Relaxed structures: P42/mnm MoO2(100) on Fm-3m Pd(111)

2 cells of MoO2(100) on 4 of Pd(111), with [01-1] along [10-1]; the film is strained by +1.8% and −2.8% in the plane and +0.8% along its normal. The learned potential PET-MAD placed the film on the substrate, for up to three pairs of terminations. DFT then relaxed up to 6 Å on each side of the interface, with the rest of the substrate held and the rest of the film rigid, and the same atoms of each slab alone.

The interface (10 Mo, 20 O and 24 Pd atoms), relaxed in r2SCAN+rVV10:
54
Lattice="5.5115 0 0 -2.7557 4.7731 0 0 0 38.4" pbc="T T F"
Pd 1.381 0.795 6.733
Pd 4.136 0.795 6.733
Pd 0.003 3.182 6.733
Pd 2.758 3.182 6.733
Pd 0.001 1.588 8.988
Pd 2.757 1.588 8.988
Pd -1.377 3.974 8.988
Pd 1.379 3.974 8.988
Pd 0 0 11.216
Pd 2.756 0 11.216
Pd -1.378 2.387 11.216
Pd 1.378 2.387 11.216
Pd 1.367 0.803 13.457
Pd 4.124 0.801 13.457
Pd -0.009 3.19 13.455
Pd 2.748 3.188 13.459
Pd -0.002 1.613 15.701
Pd 2.743 1.593 15.711
Pd -1.37 3.99 15.703
Pd 1.372 3.986 15.711
Pd 0.073 0.045 17.902
Pd -1.351 2.409 17.932
Pd 2.809 0.012 18.099
Pd 1.402 2.418 18.07
O 3.767 2.212 19.895
O 2.618 4.699 19.885
Mo 3.567 0.351 20.542
Mo 1.968 2.932 20.472
O 1.863 1.06 21.455
O 0.314 3.43 21.468
O 4.603 1.064 22.137
O 3.036 3.401 22.081
Mo 0.779 0.33 22.961
Mo -0.789 2.92 22.994
O 0.903 2.14 23.969
O -0.384 4.567 24.032
O 3.701 2.191 24.494
O 2.369 4.537 24.485
Mo 3.458 0.432 25.463
Mo 2.08 2.818 25.463
O 1.871 1.107 26.543
O 0.494 3.494 26.543
O 4.617 1.102 26.902
O 3.239 3.489 26.902
Mo 0.716 0.441 27.906
Mo -0.662 2.827 27.906
O 0.925 2.151 29.049
O -0.453 4.538 29.049
O 3.739 2.183 29.477
O 2.361 4.57 29.477
Mo 3.446 0.423 30.355
Mo 2.068 2.809 30.355
O 2.609 1.533 31.669
O 1.231 3.919 31.669

The strained slab of P42/mnm MoO2(100) alone (10 Mo and 20 O atoms), relaxed in r2SCAN+rVV10:
30
Lattice="5.5115 0 0 -2.7557 4.7731 0 0 0 25.6" pbc="T T F"
O 3.057 1.811 6.693
O 1.699 4.152 6.691
Mo 3.389 0.385 7.954
Mo 2.102 2.823 8.02
O 1.626 1.012 8.651
O 0.297 3.317 8.656
O 4.446 0.993 9.317
O 3.218 3.468 9.379
Mo 0.602 0.539 10.377
Mo -0.626 2.667 10.375
O -0.473 4.519 11.285
O 0.996 2.187 11.388
O 3.72 2.135 11.806
O 2.314 4.572 11.806
Mo 3.462 0.429 12.841
Mo 2.085 2.816 12.841
O 1.876 1.105 13.922
O 0.499 3.491 13.922
O 4.622 1.099 14.28
O 3.244 3.486 14.28
Mo 0.721 0.438 15.284
Mo -0.657 2.825 15.284
O 0.93 2.149 16.427
O -0.448 4.535 16.427
O 3.744 2.181 16.855
O 2.366 4.567 16.855
Mo 3.451 0.42 17.733
Mo 2.073 2.807 17.733
O 2.614 1.53 19.047
O 1.236 3.917 19.047
